Relaxed surfaces of ErNiSb2 (P4/nmm)

Miller indices refer to the conventional cell with roughly a = 4.3 Å, c = 9.2 Å. A slab's termination, or an adsorbate's site, needn't be the most stable one. Unless it was free, the lattice is the bulk crystal's, which may come from another functional.

A (001) slab (2 Er, 2 Ni and 4 Sb atoms), relaxed in RPBE with the first 4 atoms held:
8
Lattice="4.3964 0 0 0 4.3964 0 0 0 22.1864" pbc="T T F"
Sb 3.297 1.099 6.302
Sb 1.099 3.297 6.302
Er 3.297 3.297 8.863
Sb 1.099 1.099 9.725
Ni 3.297 1.099 11.159
Ni 1.099 3.297 11.159
Sb 3.297 3.297 12.697
Er 1.099 1.099 12.964

A (001) slab (2 Er, 2 Ni and 4 Sb atoms), relaxed in RPBE with the first 4 atoms held:
8
Lattice="4.3964 0 0 0 4.3964 0 0 0 22.1864" pbc="T T F"
Er 1.099 1.099 6.762
Sb 3.297 3.297 7.044
Ni 3.297 1.099 8.606
Ni 1.099 3.297 8.606
Sb 1.099 1.099 10.075
Er 3.297 3.297 10.765
Sb 3.297 1.099 13.376
Sb 1.099 3.297 13.376

A (001) slab with C added as an adsorbate (1 C, 4 Er, 4 Ni and 8 Sb atoms), relaxed in RPBE with the first 8 atoms held:
17
Lattice="4.3964 4.3964 0 -4.3964 4.3964 0 0 0 22.1864" pbc="T T F"
Sb -1.099 1.099 6.302
Sb -3.297 3.297 6.302
Sb 1.099 3.297 6.302
Sb -1.099 5.496 6.302
Er -1.099 3.297 8.863
Er 3.297 3.297 8.863
Sb 1.099 1.099 9.725
Sb 1.099 5.496 9.725
Ni -3.297 3.297 10.934
Ni -1.099 1.099 11.187
Ni 1.099 3.297 11.224
Ni -1.099 5.496 11.187
Sb -1.09 3.297 12.641
Sb 3.288 3.297 12.641
Er -3.297 5.428 13.02
Er 1.099 5.563 13.02
C 1.099 3.297 13.475

A (001) slab (4 Er, 4 Ni and 8 Sb atoms), relaxed in RPBE with the first 8 atoms held:
16
Lattice="4.3964 4.3964 0 -4.3964 4.3964 0 0 0 22.1864" pbc="T T F"
Sb -1.099 1.099 6.302
Sb -3.297 3.297 6.302
Sb 1.099 3.297 6.302
Sb -1.099 5.496 6.302
Er -1.099 3.297 8.863
Er 3.297 3.297 8.863
Sb 1.099 1.099 9.725
Sb 1.099 5.496 9.725
Ni -1.099 1.099 11.162
Ni -3.297 3.297 11.16
Ni 1.099 3.297 11.164
Ni -1.099 5.496 11.162
Sb -1.1 3.297 12.7
Sb -1.098 7.694 12.7
Er 1.099 1.1 12.965
Er 1.099 5.495 12.965

A (001) slab with CH3 added as an adsorbate (1 C, 4 Er, 3 H, 4 Ni and 8 Sb atoms), relaxed in RPBE with the first 8 atoms held:
20
Lattice="4.3964 4.3964 0 -4.3964 4.3964 0 0 0 22.1864" pbc="T T F"
Sb -1.099 1.099 6.302
Sb -3.297 3.297 6.302
Sb 1.099 3.297 6.302
Sb -1.099 5.496 6.302
Er -1.099 3.297 8.863
Er 3.297 3.297 8.863
Sb 1.099 1.099 9.725
Sb 1.099 5.496 9.725
Ni -1.115 1.136 11.118
Ni 1.101 3.307 11.122
Ni -1.083 5.545 11.116
Ni 1.088 7.672 11.113
Sb -1.105 3.333 12.556
Sb 3.296 3.332 12.569
Er 1.096 5.523 12.964
Er 1.096 1.131 13.221
C 1.088 1.194 15.596
H 0.182 0.735 16.036
H 1.134 2.219 16.008
H -2.453 5.05 16.043

A (001) slab with CH3 added as an adsorbate (1 C, 4 Er, 3 H, 4 Ni and 8 Sb atoms), relaxed in RPBE with the first 8 atoms held:
20
Lattice="4.3964 4.3964 0 -4.3964 4.3964 0 0 0 22.1864" pbc="T T F"
Er 1.099 1.099 6.762
Er 1.099 5.496 6.762
Sb -1.099 3.297 7.044
Sb 3.297 3.297 7.044
Ni -1.099 1.099 8.606
Ni -3.297 3.297 8.606
Ni 1.099 3.297 8.606
Ni -1.099 5.496 8.606
Sb -3.255 5.495 10.081
Sb 1.066 5.495 10.066
Er -1.082 3.229 10.745
Er 3.315 3.366 10.746
Sb 1.125 3.368 13.206
Sb 1.127 7.627 13.21
Sb -1.456 5.5 13.634
Sb 3.058 5.496 13.666
C -1.313 5.504 15.847
H -0.816 6.433 16.148
H -0.725 4.631 16.152
H -2.331 5.454 16.248

A (001) slab (4 Er, 4 Ni and 8 Sb atoms), relaxed in RPBE with the first 8 atoms held:
16
Lattice="4.3964 4.3964 0 -4.3964 4.3964 0 0 0 22.1864" pbc="T T F"
Sb -1.099 1.099 6.302
Sb -3.297 3.297 6.302
Sb 1.099 3.297 6.302
Sb -1.099 5.496 6.302
Er -1.099 3.297 8.863
Er 3.297 3.297 8.863
Sb 1.099 1.099 9.725
Sb 1.099 5.496 9.725
Ni 1.365 3.297 11.144
Ni 3.297 5.23 11.144
Ni -1.099 5.761 11.144
Ni 0.834 7.694 11.144
Sb -1.099 3.297 12.442
Er 1.099 1.099 12.919
Er 1.099 5.496 12.92
Sb 3.298 3.297 12.967
